Relaxed structures from a DFT study of these cases:
- bulk wurtzite Al0.67Sc0.33N; ordered alloy with zigzag chains of the rarer cation, stress-free
- bulk fcc Pt; stress-free
- a shorted capacitor of wurtzite Al0.67Sc0.33N (0001) between Pt(111) electrodes; 8 cation planes thick, ordered alloy with zigzag chains of the rarer cation, fcc Pt strained to fit the film, abrupt single-domain model

They can include metastable forms, forms that only their symmetry keeps from distorting, and reference structures, such as a clean host or a free molecule. Many lattices were held, and may come from another functional. Learned potentials proposed many of the starting structures, and made any amorphous part.

A periodic stack of film and electrode (16 Al, 23 N, 1 O, 20 Pt and 8 Sc atoms), relaxed in r2SCAN+rVV10 with its third lattice vector free:
68
Lattice="5.6364 0 0 -2.8182 4.9051 0 -0.8519 0.1968 31.4107" pbc="T T T"
N 2.875 1.765 1.875
N 0.056 3.109 1.875
N 2.646 4.889 1.996
Al -0.976 1.652 2.441
Al 1.842 3.221 2.44
Sc -0.915 4.89 2.354
N -1.051 1.757 4.329
N 1.767 3.114 4.329
N -0.827 4.888 4.53
Sc -2.913 4.888 4.84
Al 2.805 1.666 4.914
Al -0.014 3.205 4.913
N 2.881 1.765 6.801
N 0.062 3.103 6.801
N 2.647 4.886 7.008
Sc -0.899 4.886 7.296
Al -0.98 1.663 7.396
Al 1.838 3.204 7.395
N -1.056 1.76 9.278
N 1.762 3.104 9.275
N -0.826 4.885 9.481
Sc -2.916 4.884 9.781
Al 2.803 1.664 9.867
Al -0.014 3.201 9.867
N 2.883 1.769 11.744
N 0.068 3.097 11.744
N -2.991 4.883 11.984
Sc -0.882 4.885 12.234
Al -0.984 1.675 12.348
Al 1.834 3.19 12.358
N -1.064 1.774 14.224
N 1.754 3.09 14.244
N -0.816 4.887 14.401
Sc -2.907 4.891 14.628
Al 2.808 1.65 14.852
Al -0.029 3.208 14.852
N 2.897 1.761 16.737
N 0.049 3.098 16.733
O -3.057 4.868 16.726
Al 1.831 3.203 17.342
Sc -0.946 4.899 17.388
Al -0.969 1.658 17.5
Pt 0.489 1.025 19.66
Pt 3.327 0.963 19.708
Pt -0.955 3.44 19.742
Pt 1.895 3.446 19.749
Pt 1.889 0.186 22.006
Pt 4.723 0.188 22.026
Pt 0.486 2.638 22.03
Pt 3.305 2.622 22.032
Pt 1.901 1.81 24.248
Pt -0.922 1.828 24.283
Pt -2.325 4.279 24.26
Pt 0.49 4.261 24.264
Pt 3.26 0.981 26.464
Pt 0.524 1.062 26.479
Pt 1.959 3.41 26.466
Pt -0.907 3.471 26.534
Pt 4.729 0.185 28.502
Pt 3.412 2.508 28.806
Pt 0.6 2.767 28.812
Pt -1.072 5.069 28.893
N 3.693 2.032 30.827
N 0.874 3.239 30.831
N -1.592 5.089 31.019
Sc 1.892 5.089 31.152
Al 1.95 1.853 31.401
Al -0.871 3.419 31.403

A periodic stack of film and electrode (16 Al, 23 N, 1 O, 20 Pt and 8 Sc atoms), relaxed in r2SCAN+rVV10 with its third lattice vector free:
68
Lattice="5.6364 0 0 -2.8182 4.9051 0 -0.0911 1.7632 31.5776" pbc="T T T"
Al 2.899 1.688 0.007
Al 0.079 3.242 0.006
N 2.992 1.815 1.871
N 0.173 3.116 1.87
N 2.723 4.918 1.933
Sc -0.825 4.918 2.318
Al -0.867 1.673 2.452
Al 1.951 3.258 2.45
N 4.703 1.778 4.332
N 1.885 3.151 4.331
N -0.721 4.917 4.506
Al 2.915 1.689 4.918
Al 0.098 3.24 4.918
Sc 2.844 4.917 4.881
N 2.994 1.791 6.804
N 0.176 3.136 6.804
N 2.765 4.916 7.029
Sc -0.777 4.916 7.338
Al 4.77 1.698 7.415
Al 1.952 3.229 7.415
N 4.689 1.797 9.293
N 1.871 3.129 9.292
N -0.709 4.915 9.499
Sc 2.83 4.915 9.804
Al 2.916 1.696 9.903
Al 0.098 3.23 9.904
N 2.993 1.799 11.778
N 0.176 3.127 11.778
N 2.751 4.916 11.973
Sc -0.787 4.915 12.273
Al 4.766 1.694 12.387
Al 1.949 3.232 12.388
N 4.689 1.798 14.266
N 1.872 3.131 14.27
N -0.704 4.917 14.422
Sc 2.847 4.919 14.751
Al 2.91 1.682 14.867
Al 0.09 3.245 14.866
N 2.976 1.784 16.755
N 0.159 3.145 16.753
N 2.739 4.923 16.896
Al 1.949 3.253 17.347
Al 4.761 1.684 17.366
Sc -0.81 4.913 17.377
Pt 1.726 2.62 19.779
Pt 4.532 2.591 19.752
Pt 0.323 5.058 19.839
Pt 3.123 5.066 19.754
Pt 0.307 1.776 22.066
Pt 3.13 1.791 22.082
Pt -1.101 4.238 22.063
Pt 1.734 4.233 22.098
Pt 0.324 3.433 24.304
Pt 3.155 3.434 24.3
Pt -1.082 5.897 24.311
Pt 1.738 5.865 24.312
Pt 4.564 2.609 26.485
Pt 1.762 2.684 26.524
Pt 0.314 5.046 26.548
Pt 3.183 5.03 26.534
Pt 0.382 1.778 28.639
Pt 3.133 1.782 28.691
Pt -1.081 4.148 28.91
Pt 1.743 4.33 28.913
N -1.091 3.63 30.958
N 1.727 4.827 30.962
Sc -0.05 1.776 31.274
O 2.052 1.776 31.552
